Relaxed structures from a DFT study of these cases:
- an O vacancy near the interface of amorphous Al2O3 on amorphous In3GaZn2O8
- an O vacancy with added 2 F near the interface of amorphous Al2O3 on amorphous In3GaZn2O8

They can include metastable forms and reference structures, such as a clean host or a free molecule. Learned potentials proposed many of the starting structures, and made any amorphous part.

A periodic cell (Al52F2Ga10In30O157Zn20), relaxed in r2SCAN:
271
Lattice="11 0 0 0 11 0 0 0 26.1985" pbc="T T T"
O 7.561 9.45 0.229
O 0.403 10.142 0.197
In 8.226 3.541 0.407
In 2.548 3.764 0.586
O 5.569 7.146 0.555
Zn 6.944 0.204 0.817
Zn 3.587 0.381 0.78
O 9.286 5.191 0.952
Ga 5.741 5.272 1.014
O 6.003 3.19 1.126
In 3.506 7.475 1.083
In 9.417 9.145 1.102
O 1.366 7.785 1.153
O 3.869 5.223 1.39
In 0.137 6.077 1.43
Zn 0.039 2.505 1.593
O 9.176 2.272 1.718
O 3.299 9.703 1.724
O 3.308 2.071 1.906
Zn 1.362 9.752 1.962
O 1.059 4.027 2.257
O 5.868 0.12 2.441
O 9.468 7.503 2.411
O 0.865 0.853 2.539
O 8.861 10.552 2.566
O 6.561 5.642 2.711
Zn 8.49 5.737 2.671
In 5.355 2.133 2.783
O 3.955 7.272 3.148
Zn 4.111 5.179 3.392
Ga 10.347 0.14 3.482
Ga 2.348 1.581 3.464
Zn 8.868 2.745 3.551
O 0.589 6.545 3.618
O 0.253 9.48 3.628
In 4.293 9.474 3.57
O 7.167 1.975 3.954
O 9.449 4.528 3.998
Ga 10.195 7.752 4.135
O 4.726 3.534 4.182
O 6.165 8.921 4.187
In 7.268 10.707 4.168
O 3.532 0.382 4.268
In 0.656 4.459 4.307
Zn 2.338 7.138 4.294
O 10.036 1.511 4.616
In 6.421 6.883 4.559
O 2.67 5.3 4.816
O 1.767 2.601 4.885
O 8.543 7.143 5.019
O 2.958 8.731 5.226
Zn 1.188 9.507 5.379
In 6.3 2.886 5.636
O 8.82 10.164 5.601
O 6.848 5.004 5.674
O 10.846 8.12 5.906
Zn 4.289 0.506 6.049
O 6.317 0.489 5.987
In 8.957 5.001 6.056
In 3.121 3.922 6.221
O 0.113 4.863 6.294
O 5.161 6.946 6.269
In 9.153 1.046 6.486
Zn 1.174 1.601 6.519
O 4.489 2.388 6.6
O 8.122 2.958 6.75
In 8.865 8.412 6.875
O 1.179 10.666 6.874
Zn 0.381 6.582 7.071
In 3.886 8.257 7.148
Zn 5.863 5.495 7.322
O 10.609 2 7.51
O 4.278 10.307 7.619
O 2.107 2.853 7.744
O 9.359 6.423 7.658
O 1.781 7.758 7.882
O 7.155 8.732 8.034
In 6.418 10.751 8.007
O 4.163 4.728 8.07
Ga 0.92 9.469 8.223
O 8.347 0.553 8.391
In 3.983 2.534 8.696
O 10.166 9.139 8.797
O 5.933 1.714 8.905
In 7.768 2.777 8.861
O 6.82 4.819 8.911
In 0.353 3.023 9.105
Zn 8.624 5.604 9.26
O 4.353 8.035 9.27
O 9.428 3.857 9.728
Zn 2.256 7.479 9.838
O 1.786 9.647 9.853
In 3.922 10.116 9.881
O 3.205 1.086 10.003
In 6.549 8.181 9.986
In 4.803 5.191 10.056
In 9.238 0.071 10.19
O 6.049 10.237 10.193
O 10.817 1.353 10.396
O 1.766 3.74 10.423
O 8.493 7.196 10.425
Ga 10.148 8.05 10.364
Zn 1.446 0.42 10.681
O 4.595 3.233 10.709
O 0.51 6.891 10.654
Zn 5.937 1.607 10.915
O 7.935 1.678 10.881
O 3.174 6.274 11.07
O 6.004 6.456 11.168
Ga 2.957 2.727 11.547
O 9.848 9.525 11.53
In 9.236 2.927 11.881
In 1.381 5.282 11.91
O 3.714 9.531 11.999
Zn 7.884 6.354 12.153
O 2.06 1.276 12.331
In 4.455 7.458 12.289
O 10.79 4.002 12.56
O 6.232 8.557 12.611
O 5.312 1.199 12.684
O 8.013 4.525 12.673
Zn 5.514 10.324 12.792
O 2.842 4.024 12.856
O 9.978 1.35 13.307
Ga 9.903 8.982 13.321
O 8.691 7.583 13.47
Ga 0.8 1.45 13.619
In 2.425 9.475 13.624
O 0.599 8.364 13.731
O 3.347 7.547 13.98
O 5.642 3.87 14.123
O 0.906 5.626 14.099
Ga 5.876 2.027 14.201
Al 7.454 4.203 14.31
Al 10.893 4.228 14.303
Zn 3.795 4.396 14.374
O 7.681 2.413 14.512
In 7.09 8.43 14.55
O 1.262 10.932 14.566
O 6.37 10.391 14.669
O 0.843 2.837 14.814
O 9.38 9.902 14.87
Al 0.741 7.089 14.968
In 9.14 1.071 15.241
O 7.268 5.737 15.276
O 9.449 4.467 15.357
O 3.059 9.407 15.708
O 3.98 5.758 15.821
Al 3.617 7.643 15.823
O 5.197 1.486 15.893
O 10.219 7.232 15.878
O 5.57 7.669 15.87
Al 8.85 6.093 16.135
O 1.91 6.927 16.247
Al 1.785 10.512 16.241
Al 6.14 0.003 16.283
O 2.976 3.496 16.277
Al 5.709 5.803 16.268
Al 9.753 8.913 16.323
Al 1.177 2.639 16.581
O 8.093 8.23 16.619
Al 2.359 5.197 16.661
O 7.81 0.403 16.808
O 10.307 2.085 16.793
O 2.001 1.111 16.888
Al 4.513 2.815 16.915
O 5.74 4.09 16.913
O 0.652 4.356 17.039
O 0.274 9.696 16.953
Al 9.629 3.687 17.311
O 5.543 9.784 17.421
Al 6.523 8.096 17.52
O 8.79 5.279 17.733
O 3.848 7.749 17.836
O 7.921 3.001 17.891
O 6.435 6.313 17.852
Al 6.961 4.55 18.204
O 2.604 10.254 18.249
Al 7.9 1.324 18.316
Al 4.094 9.386 18.324
O 4.184 1.984 18.435
O 2.537 5.314 18.423
Al 2.535 1.119 18.7
Al 0.846 9.628 18.676
O 1.43 2.591 18.761
Al 2.709 6.964 18.919
Al 1.061 4.411 19.001
O 6.454 0.684 19.146
O 10.215 3.564 19.145
O 1.354 8.034 19.217
O 6.929 8.62 19.218
O 10.147 9.113 19.31
O 9.301 0.952 19.355
F 5.52 4.344 19.401
O 0.035 5.844 19.416
O 0.756 0.227 19.544
Al 10.867 1.907 19.474
Al 9.48 5.105 19.9
Al 5.032 1.564 19.982
F 7.747 4.523 20.008
Al 10.692 7.494 19.962
O 4.593 9.307 20.123
Al 6.403 10.129 20.123
O 8.924 6.843 20.248
Al 9.499 10.437 20.252
O 3.331 0.86 20.425
O 3.448 6.774 20.522
Al 7.325 7.415 20.453
O 5.981 6.347 20.846
O 1.772 4.368 20.872
O 7.963 10.268 21.034
O 5.909 2.694 21.097
O 0.425 1.942 21.237
Al 5.924 4.549 21.189
Al 4.83 7.713 21.239
Al 0.961 0.231 21.431
O 5.544 0.231 21.373
O 2.052 9.824 21.545
Al 3.791 10.419 21.501
Al 2.916 5.504 21.602
O 9.822 4.692 21.657
O 0.16 7.445 21.667
O 10.406 10.46 21.744
O 6.513 8.456 21.837
Al 1.363 3.125 22.058
O 4.306 4.541 22.155
Al 6.484 1.538 22.359
Al 1.69 8.194 22.398
Al 0.157 5.769 22.549
O 3.757 8.388 22.528
Al 7.607 9.594 22.637
O 8.169 2.162 22.657
O 7.123 4.78 22.733
Al 8.698 3.925 22.787
O 1.968 6.382 22.797
O 2.76 2.416 22.952
O 0.71 4.101 23.319
O 3.947 10.922 23.327
O 1.002 0.446 23.428
O 6.927 0.003 23.524
Al 4.143 3.375 23.488
O 9.023 8.936 23.479
Al 10.492 10.073 23.451
O 5.57 2.333 23.71
Al 2.629 0.9 23.871
O 0.762 8.847 23.87
O 10.088 5.943 23.962
O 5.011 6.412 23.988
Al 6.561 5.724 24.152
Al 4.146 7.874 24.174
Al 8.643 1.624 24.305
Al 9.305 7.41 24.445
Al 5.365 10.767 24.383
O 9.289 3.419 24.481
O 9.842 0.373 24.597
O 7.584 7.081 24.77
O 5.399 9.05 24.769
Al 10.971 4.112 24.907
O 4.005 3.394 25.272
O 2.827 8.061 25.315
Al 0.519 0.725 25.393
O 6.583 4.605 25.537
O 2.334 0.785 25.566
O 7.472 1.786 25.632
Al 5.678 2.566 25.579
Al 1.031 8.466 25.632
O 0.366 2.479 25.817
O 10.261 7.861 25.846
Al 6.572 8.174 25.775
O 5.191 0.737 25.861
O 1.049 5.058 25.965

A periodic cell (Al52F2Ga10In30O157Zn20), relaxed in r2SCAN:
271
Lattice="11 0 0 0 11 0 0 0 26.1985" pbc="T T T"
O 7.538 9.443 0.248
O 0.372 10.117 0.201
In 8.233 3.528 0.379
In 2.527 3.757 0.604
O 5.542 7.125 0.56
Zn 6.92 0.203 0.825
Zn 3.576 0.37 0.787
O 9.249 5.194 0.956
Ga 5.721 5.253 1.026
O 5.976 3.199 1.144
In 3.485 7.463 1.096
In 9.4 9.141 1.106
O 1.345 7.767 1.166
O 3.846 5.216 1.403
In 0.107 6.064 1.426
Zn 0.029 2.482 1.599
O 9.165 2.272 1.714
O 3.282 9.693 1.729
O 3.293 2.069 1.91
Zn 1.346 9.745 1.96
O 1.035 4.016 2.263
O 5.843 0.119 2.447
O 9.445 7.499 2.414
O 0.854 0.837 2.541
O 8.844 10.557 2.563
O 6.537 5.643 2.724
Zn 8.465 5.734 2.673
In 5.33 2.135 2.796
O 3.954 7.273 3.155
Zn 4.109 5.19 3.4
Ga 10.327 0.136 3.487
Ga 2.331 1.575 3.461
Zn 8.857 2.759 3.538
O 0.577 6.542 3.616
O 0.234 9.475 3.619
In 4.291 9.482 3.564
O 7.157 1.984 3.942
O 9.439 4.538 3.998
Ga 10.187 7.75 4.127
O 4.711 3.543 4.199
O 6.16 8.929 4.192
In 7.262 10.715 4.159
O 3.531 0.393 4.264
In 0.647 4.46 4.311
Zn 2.326 7.144 4.285
O 10.038 1.53 4.6
In 6.413 6.892 4.556
O 2.657 5.309 4.817
O 1.766 2.605 4.879
O 8.536 7.151 5.02
O 2.953 8.74 5.21
Zn 1.183 9.511 5.359
In 6.309 2.892 5.631
O 8.836 10.18 5.573
O 6.846 5.011 5.673
O 10.847 8.125 5.896
Zn 4.287 0.52 6.041
O 6.319 0.5 5.973
In 8.954 5.021 6.052
In 3.146 3.917 6.191
O 0.104 4.864 6.3
O 5.155 6.95 6.263
In 9.166 1.061 6.467
Zn 1.184 1.606 6.508
O 4.506 2.393 6.606
O 8.137 2.968 6.734
O 1.202 10.673 6.849
In 8.871 8.43 6.852
Zn 0.387 6.59 7.062
In 3.888 8.277 7.124
Zn 5.862 5.503 7.314
O 10.627 1.972 7.524
O 4.282 10.323 7.608
O 2.119 2.863 7.72
O 9.366 6.449 7.65
O 1.789 7.776 7.862
O 7.155 8.753 7.994
In 6.417 10.772 7.989
O 4.174 4.737 8.072
Ga 0.94 9.489 8.204
O 8.35 0.558 8.361
In 3.987 2.564 8.698
In 7.779 2.785 8.838
O 10.181 9.178 8.781
O 5.942 1.729 8.891
O 6.837 4.832 8.901
In 0.386 3.044 9.085
Zn 8.641 5.615 9.246
O 4.356 8.059 9.246
O 9.451 3.866 9.68
Zn 2.299 7.508 9.808
O 1.801 9.675 9.836
In 6.562 8.195 9.933
In 3.936 10.135 9.871
O 3.232 1.105 10.003
In 9.278 0.077 10.138
In 4.841 5.199 10.052
O 6.06 10.242 10.183
Ga 10.176 8.068 10.332
O 10.836 1.381 10.39
O 1.848 3.749 10.374
O 8.517 7.227 10.392
O 0.546 6.915 10.61
Zn 1.468 0.449 10.668
O 4.635 3.249 10.714
O 7.958 1.67 10.845
Zn 5.963 1.619 10.897
O 3.215 6.306 11.055
O 6.028 6.502 11.139
O 9.89 9.541 11.503
Ga 2.996 2.741 11.553
In 9.262 2.938 11.811
In 1.439 5.309 11.838
O 3.727 9.545 12.002
Zn 7.904 6.386 12.113
O 2.082 1.293 12.324
In 4.49 7.486 12.284
O 10.866 3.988 12.409
O 7.983 4.527 12.537
O 6.256 8.576 12.638
O 5.31 1.231 12.662
O 2.879 4.059 12.849
Zn 5.527 10.35 12.784
O 9.988 1.387 13.288
Ga 9.934 8.993 13.285
O 8.723 7.592 13.444
Ga 0.809 1.441 13.601
In 2.451 9.479 13.64
O 0.619 8.383 13.747
O 0.904 5.662 14.016
O 3.412 7.556 13.997
O 5.685 3.954 14.1
Al 10.936 4.228 14.134
Ga 5.867 2.111 14.15
Al 7.539 4.246 14.225
Zn 3.844 4.496 14.35
O 7.673 2.442 14.47
In 7.145 8.47 14.549
O 6.369 10.419 14.644
O 1.288 10.952 14.575
O 0.866 2.872 14.753
O 9.41 9.924 14.825
O 9.408 4.514 14.965
Al 0.727 7.083 14.953
In 9.094 1.074 15.191
O 7.283 5.78 15.267
O 3.047 9.404 15.719
O 5.194 1.56 15.845
Al 3.621 7.652 15.845
O 4.037 5.792 15.871
O 10.179 7.224 15.873
O 5.618 7.687 15.937
Al 8.951 5.921 15.969
Al 6.109 0.068 16.232
O 3.002 3.525 16.249
O 1.91 6.903 16.218
Al 5.777 5.857 16.309
Al 9.753 8.942 16.302
Al 1.788 10.531 16.266
Al 1.163 2.668 16.505
O 8.063 8.48 16.624
O 10.288 2.098 16.719
Al 2.385 5.201 16.676
O 7.77 0.43 16.789
O 1.98 1.155 16.89
Al 4.524 2.855 16.904
O 5.772 4.147 16.939
O 0.269 9.702 16.958
O 0.695 4.34 17.073
O 5.465 9.872 17.363
Al 9.556 3.492 17.509
O 8.757 5.084 17.524
Al 6.505 8.311 17.451
O 3.862 7.777 17.853
O 7.869 2.862 18.016
O 6.603 6.383 18.016
Al 7 4.433 18.206
O 2.573 10.275 18.22
Al 4.077 9.43 18.349
Al 7.847 1.171 18.388
O 4.217 2.007 18.421
O 2.591 5.318 18.434
Al 2.545 1.144 18.7
Al 0.834 9.619 18.692
O 1.418 2.567 18.842
Al 1.145 4.377 19.017
Al 2.753 6.968 18.955
O 6.422 0.56 19.221
O 10.171 3.486 19.22
O 1.36 8.007 19.204
O 6.842 8.639 19.199
O 10.152 9.078 19.317
O 9.304 0.871 19.365
F 5.547 4.416 19.414
O 0.087 5.763 19.454
O 0.749 0.198 19.593
Al 10.876 1.844 19.556
Al 7.221 6.991 19.681
Al 10.688 7.445 19.924
Al 5.047 1.539 19.988
F 7.783 4.545 19.954
Al 9.552 5.045 19.995
O 8.914 6.761 19.991
O 4.519 9.34 20.137
Al 6.348 10.011 20.328
Al 9.471 10.358 20.291
O 3.337 0.87 20.396
O 3.499 6.751 20.545
O 1.818 4.32 20.883
O 6.055 6.406 20.881
O 5.916 2.732 21.07
O 7.957 10.225 21.097
Al 5.906 4.58 21.237
O 0.4 1.915 21.302
Al 4.857 7.739 21.32
O 5.505 0.302 21.433
Al 0.92 0.201 21.488
Al 3.766 10.448 21.508
Al 2.91 5.502 21.624
O 0.117 7.419 21.65
O 2.036 9.832 21.563
O 9.798 4.684 21.714
O 10.383 10.413 21.778
O 6.193 8.765 21.956
Al 1.368 3.104 22.082
O 4.301 4.546 22.191
Al 6.463 1.582 22.35
Al 1.677 8.177 22.407
Al 0.135 5.765 22.592
O 3.627 8.321 22.559
O 8.15 2.166 22.656
Al 7.553 9.56 22.684
O 7.105 4.768 22.753
O 1.912 6.344 22.796
Al 8.678 3.91 22.854
O 2.754 2.385 22.973
O 0.689 4.074 23.332
O 3.928 10.892 23.348
O 0.98 0.418 23.466
Al 4.122 3.364 23.51
O 8.974 8.891 23.511
Al 10.44 10.014 23.479
O 6.985 0.052 23.593
O 5.557 2.341 23.718
Al 2.614 0.869 23.901
O 0.727 8.806 23.878
O 10.042 5.914 23.982
O 5.007 6.444 23.965
Al 6.535 5.721 24.166
Al 4.122 7.894 24.19
Al 8.52 1.491 24.287
Al 5.368 10.775 24.384
O 9.26 3.377 24.516
Al 9.269 7.376 24.478
O 9.801 0.327 24.608
O 7.553 7.063 24.808
O 5.373 9.064 24.806
Al 10.956 4.047 24.922
O 3.98 3.392 25.286
O 2.804 8.045 25.336
Al 0.488 0.696 25.388
O 6.547 4.581 25.533
O 2.307 0.758 25.591
Al 5.657 2.575 25.599
Al 1.009 8.44 25.644
O 7.435 1.772 25.666
O 0.353 2.445 25.826
Al 6.544 8.169 25.798
O 5.162 0.744 25.861
O 10.241 7.833 25.864
O 1.017 5.027 25.968

A periodic cell (Al52F2Ga10In30O157Zn20), relaxed in HSE06:
271
Lattice="11 0 0 0 11 0 0 0 26.1985" pbc="T T T"
O 7.533 9.44 0.25
O 0.342 10.056 0.213
In 8.232 3.53 0.405
O 5.522 7.158 0.583
In 2.573 3.748 0.661
Zn 6.927 0.203 0.81
Zn 3.596 0.337 0.787
O 9.239 5.173 1.019
Ga 5.736 5.288 1.034
O 5.995 3.197 1.14
In 3.466 7.457 1.098
O 1.318 7.707 1.142
In 9.381 9.088 1.09
O 3.867 5.214 1.416
In 0.1 6.009 1.427
Zn 0.053 2.418 1.62
O 9.182 2.267 1.713
O 3.272 9.664 1.749
O 3.303 2.034 1.925
Zn 1.336 9.704 1.959
O 1.05 3.973 2.276
O 5.86 0.124 2.44
O 9.466 7.483 2.409
O 0.867 0.794 2.571
O 8.86 10.503 2.573
O 6.528 5.668 2.742
Zn 8.467 5.724 2.726
In 5.364 2.125 2.777
O 3.921 7.259 3.149
Zn 4.136 5.169 3.419
Ga 10.33 0.084 3.502
Ga 2.35 1.534 3.481
Zn 8.879 2.709 3.548
O 0.577 6.496 3.612
O 0.251 9.437 3.635
In 4.263 9.435 3.585
O 7.166 1.958 3.953
O 9.445 4.495 4.023
Ga 10.207 7.725 4.117
O 4.742 3.503 4.18
O 6.141 8.925 4.192
In 7.259 10.697 4.161
O 3.52 0.336 4.291
In 0.656 4.429 4.316
Zn 2.324 7.091 4.298
O 10.04 1.474 4.614
In 6.433 6.899 4.585
O 2.675 5.258 4.832
O 1.774 2.575 4.887
O 8.542 7.137 4.999
O 2.942 8.691 5.229
Zn 1.185 9.481 5.389
In 6.312 2.882 5.62
O 8.822 10.169 5.591
O 6.86 4.995 5.678
O 10.838 8.095 5.892
Zn 4.324 0.507 6.046
O 6.345 0.491 5.991
In 8.963 4.978 6.058
In 3.119 3.884 6.228
O 0.113 4.856 6.287
O 5.164 6.937 6.264
In 9.157 1.043 6.485
Zn 1.167 1.587 6.527
O 4.517 2.391 6.609
O 8.116 2.945 6.747
In 8.881 8.405 6.835
O 1.168 10.653 6.872
Zn 0.372 6.574 7.07
In 3.89 8.254 7.122
Zn 5.857 5.47 7.311
O 10.601 2.029 7.492
O 9.347 6.414 7.636
O 4.317 10.284 7.598
O 2.126 2.822 7.752
O 1.784 7.759 7.864
O 7.172 8.737 7.959
In 6.44 10.754 7.998
O 4.169 4.709 8.078
Ga 0.935 9.466 8.226
O 8.362 0.549 8.393
In 4.003 2.526 8.701
In 7.778 2.774 8.845
O 10.184 9.141 8.786
O 5.955 1.712 8.921
O 6.824 4.814 8.911
In 0.368 3.007 9.104
Zn 8.632 5.594 9.248
O 4.367 8.023 9.216
O 9.438 3.84 9.701
Zn 2.262 7.509 9.817
O 1.828 9.639 9.838
In 6.549 8.141 9.857
In 3.964 10.089 9.859
O 3.282 1.044 9.97
In 4.801 5.205 10.045
In 9.271 0.095 10.183
O 6.077 10.168 10.166
O 10.885 1.311 10.335
Ga 10.141 8.068 10.344
O 1.792 3.779 10.386
O 8.493 7.209 10.392
O 0.51 6.921 10.637
Zn 1.535 0.439 10.662
O 4.588 3.258 10.709
Zn 5.948 1.638 10.916
O 7.968 1.685 10.873
O 3.191 6.318 11.052
O 5.989 6.513 11.114
O 9.851 9.536 11.516
Ga 2.953 2.827 11.569
In 9.212 2.981 11.859
In 1.392 5.34 11.852
O 3.722 9.536 12.016
Zn 7.853 6.434 12.14
O 2.087 1.358 12.305
In 4.467 7.48 12.286
O 10.844 3.986 12.431
O 7.967 4.568 12.583
O 5.361 1.208 12.68
O 6.216 8.523 12.72
Zn 5.527 10.321 12.809
O 2.871 4.141 12.852
O 10.005 1.406 13.3
Ga 9.924 9.003 13.305
O 8.706 7.621 13.475
Ga 0.826 1.462 13.597
In 2.458 9.454 13.662
O 0.612 8.403 13.772
O 0.85 5.691 14.002
O 3.411 7.549 14.011
O 5.684 3.93 14.132
Ga 5.892 2.091 14.17
Al 10.927 4.235 14.155
Al 7.526 4.253 14.262
Zn 3.848 4.479 14.379
O 7.693 2.448 14.468
In 7.133 8.475 14.59
O 1.343 10.974 14.559
O 6.383 10.427 14.67
O 0.887 2.891 14.753
O 9.429 9.95 14.842
O 9.41 4.51 15.014
Al 0.717 7.092 14.968
In 9.109 1.088 15.196
O 7.285 5.778 15.303
O 3.046 9.397 15.732
O 5.218 1.564 15.866
O 4.047 5.799 15.898
O 10.175 7.24 15.892
Al 3.618 7.646 15.858
Al 8.953 5.933 15.995
O 5.622 7.689 15.968
O 3.027 3.534 16.248
O 1.911 6.888 16.216
Al 6.13 0.074 16.257
Al 5.781 5.868 16.347
Al 9.757 8.961 16.311
Al 1.802 10.545 16.262
Al 1.172 2.675 16.505
O 8.066 8.5 16.635
O 10.301 2.111 16.704
Al 2.4 5.202 16.695
O 7.79 0.449 16.795
O 1.994 1.168 16.887
Al 4.545 2.864 16.915
O 5.785 4.159 16.968
O 0.281 9.719 16.951
O 0.716 4.343 17.069
O 5.474 9.877 17.378
Al 9.576 3.508 17.493
Al 6.512 8.318 17.471
O 8.781 5.104 17.554
O 3.854 7.783 17.865
O 7.893 2.883 18.008
O 6.616 6.393 18.035
Al 7.018 4.446 18.226
O 2.581 10.296 18.22
Al 4.075 9.436 18.347
Al 7.864 1.196 18.389
O 4.231 2.025 18.428
O 2.591 5.324 18.45
Al 2.567 1.162 18.696
Al 0.84 9.635 18.684
O 1.433 2.573 18.842
Al 1.14 4.381 19.018
Al 2.743 6.975 18.965
O 6.435 0.589 19.212
O 10.205 3.498 19.196
O 1.361 8.026 19.197
O 6.834 8.643 19.214
O 10.153 9.091 19.295
O 9.319 0.89 19.361
F 5.566 4.436 19.439
O 0.092 5.783 19.43
O 0.75 0.201 19.595
Al 10.893 1.854 19.557
Al 7.223 6.999 19.703
Al 10.69 7.46 19.911
Al 5.067 1.565 19.998
F 7.797 4.563 19.951
Al 9.56 5.057 19.96
O 8.92 6.774 19.992
O 4.515 9.364 20.137
Al 6.347 10.037 20.32
Al 9.482 10.371 20.274
O 3.349 0.899 20.392
O 3.486 6.763 20.556
O 1.811 4.333 20.898
O 6.049 6.428 20.903
O 5.925 2.76 21.09
O 7.963 10.239 21.076
O 0.419 1.915 21.3
Al 5.91 4.602 21.271
Al 4.845 7.765 21.317
O 5.524 0.341 21.42
Al 0.926 0.201 21.484
Al 3.777 10.491 21.487
Al 2.899 5.516 21.641
O 0.128 7.438 21.629
O 2.057 9.847 21.567
O 9.843 4.655 21.656
O 10.388 10.415 21.763
O 6.175 8.802 21.949
Al 1.353 3.12 22.09
O 4.292 4.562 22.217
Al 6.496 1.628 22.371
Al 1.675 8.182 22.4
Al 0.096 5.774 22.561
O 3.611 8.294 22.572
O 8.163 2.264 22.715
Al 7.538 9.6 22.663
O 7.113 4.815 22.783
O 1.871 6.338 22.805
Al 8.75 4.065 22.936
O 2.73 2.406 23.011
O 0.649 4.074 23.349
O 3.937 10.914 23.314
O 0.979 0.414 23.458
Al 4.113 3.373 23.532
O 8.947 8.919 23.487
Al 10.423 10.012 23.457
O 6.973 0.077 23.569
O 5.55 2.358 23.73
O 9.811 5.915 23.791
Al 2.612 0.857 23.891
O 0.71 8.807 23.869
O 4.978 6.442 24.024
Al 6.518 5.747 24.191
Al 4.102 7.898 24.204
Al 8.575 1.558 24.302
Al 9.208 7.395 24.425
Al 5.367 10.796 24.358
O 9.808 0.325 24.597
O 9.32 3.374 24.586
O 7.508 7.108 24.812
O 5.342 9.089 24.808
Al 0.05 3.853 24.967
O 3.981 3.378 25.312
O 2.781 8.031 25.344
Al 0.51 0.599 25.38
O 2.325 0.629 25.571
Al 5.665 2.566 25.602
O 6.567 4.624 25.568
Al 0.981 8.402 25.63
O 7.449 1.789 25.66
O 10.216 7.788 25.807
Al 6.506 8.196 25.802
O 5.175 0.742 25.853
O 0.413 2.324 25.855
O 1.004 4.931 25.987
